Relaxed surfaces of Mn2SnFeRh4 (Pmmn)

Miller indices refer to the conventional cell with roughly a = 4.3 Å, b = 6.1 Å, c = 8.7 Å. A slab's termination, or an adsorbate's site, needn't be the most stable one. Unless it was free, the lattice is the bulk crystal's, which may come from another functional.

A (001) slab (2 Fe, 4 Mn, 8 Rh and 2 Sn atoms, net moment 27.1 μB), relaxed in RPBE:
16
Lattice="4.4043 0 0 0 6.2344 0 0 0 20.9323" pbc="T T F"
Sn 1.101 4.676 7.007
Mn 1.101 1.559 7.18
Rh 3.303 0.015 7.379
Rh 3.303 3.102 7.379
Rh 1.101 0.015 9.406
Fe 3.303 1.559 9.402
Rh 1.101 3.102 9.406
Mn 3.303 4.676 9.414
Mn 1.101 1.559 11.518
Rh 3.303 3.132 11.526
Fe 1.101 4.676 11.53
Rh 3.303 6.219 11.526
Rh 1.101 3.132 13.553
Rh 1.101 6.219 13.553
Mn 3.303 4.676 13.752
Sn 3.303 1.559 13.925

A (001) slab with O added as an adsorbate (4 Fe, 8 Mn, 1 O, 16 Rh and 4 Sn atoms, net moment 53.2 μB), relaxed in RPBE with the first 16 atoms held:
33
Lattice="4.4043 6.2344 0 -4.4043 6.2344 0 0 0 20.9323" pbc="T T F"
Sn -3.303 4.676 5.757
Sn 1.101 4.676 5.757
Mn 1.101 1.559 5.93
Mn 1.101 7.793 5.93
Rh -1.101 3.102 6.129
Rh -1.101 6.25 6.129
Rh 3.303 6.25 6.129
Rh -1.101 9.336 6.129
Fe -1.101 1.559 8.152
Rh 1.101 3.102 8.156
Mn -1.101 4.676 8.164
Mn 3.303 4.676 8.164
Rh -3.303 6.25 8.156
Rh 1.101 6.25 8.156
Fe -1.101 7.793 8.152
Rh 1.101 9.336 8.156
Fe 1.109 4.676 10.224
Mn 1.104 1.574 10.284
Rh -1.1 3.139 10.285
Fe -3.301 4.676 10.261
Rh -1.1 6.213 10.285
Rh 3.297 6.226 10.283
Mn 1.104 7.778 10.284
Rh -1.107 9.36 10.283
Rh -3.273 6.223 12.297
Rh 1.131 9.363 12.297
Rh 1.114 3.228 12.352
Rh 1.114 6.124 12.352
Mn -1.143 4.676 12.525
Mn -1.021 10.91 12.508
Sn 3.305 7.75 12.652
Sn -1.099 7.836 12.652
O 0.253 4.676 13.664

A (001) slab (4 Fe, 8 Mn, 16 Rh and 4 Sn atoms, net moment 54.3 μB), relaxed in RPBE with the first 16 atoms held:
32
Lattice="4.4043 6.2344 0 -4.4043 6.2344 0 0 0 20.9323" pbc="T T F"
Sn -3.303 4.676 5.757
Sn 1.101 4.676 5.757
Mn 1.101 1.559 5.93
Mn 1.101 7.793 5.93
Rh -1.101 3.102 6.129
Rh -1.101 6.25 6.129
Rh 3.303 6.25 6.129
Rh -1.101 9.336 6.129
Fe -1.101 1.559 8.152
Rh 1.101 3.102 8.156
Mn -1.101 4.676 8.164
Mn 3.303 4.676 8.164
Rh -3.303 6.25 8.156
Rh 1.101 6.25 8.156
Fe -1.101 7.793 8.152
Rh 1.101 9.336 8.156
Rh -1.101 3.131 10.278
Fe -3.303 4.676 10.279
Fe 1.101 4.676 10.279
Rh -1.101 6.221 10.278
Rh 3.303 6.221 10.277
Mn -3.303 7.791 10.268
Mn 1.101 7.795 10.268
Rh -1.102 9.365 10.277
Rh 1.1 3.13 12.304
Rh -3.303 6.216 12.307
Rh 1.1 6.222 12.305
Rh 1.101 9.37 12.307
Mn -1.099 4.676 12.505
Mn 3.299 4.676 12.505
Sn -1.101 1.558 12.677
Sn -1.101 7.794 12.677
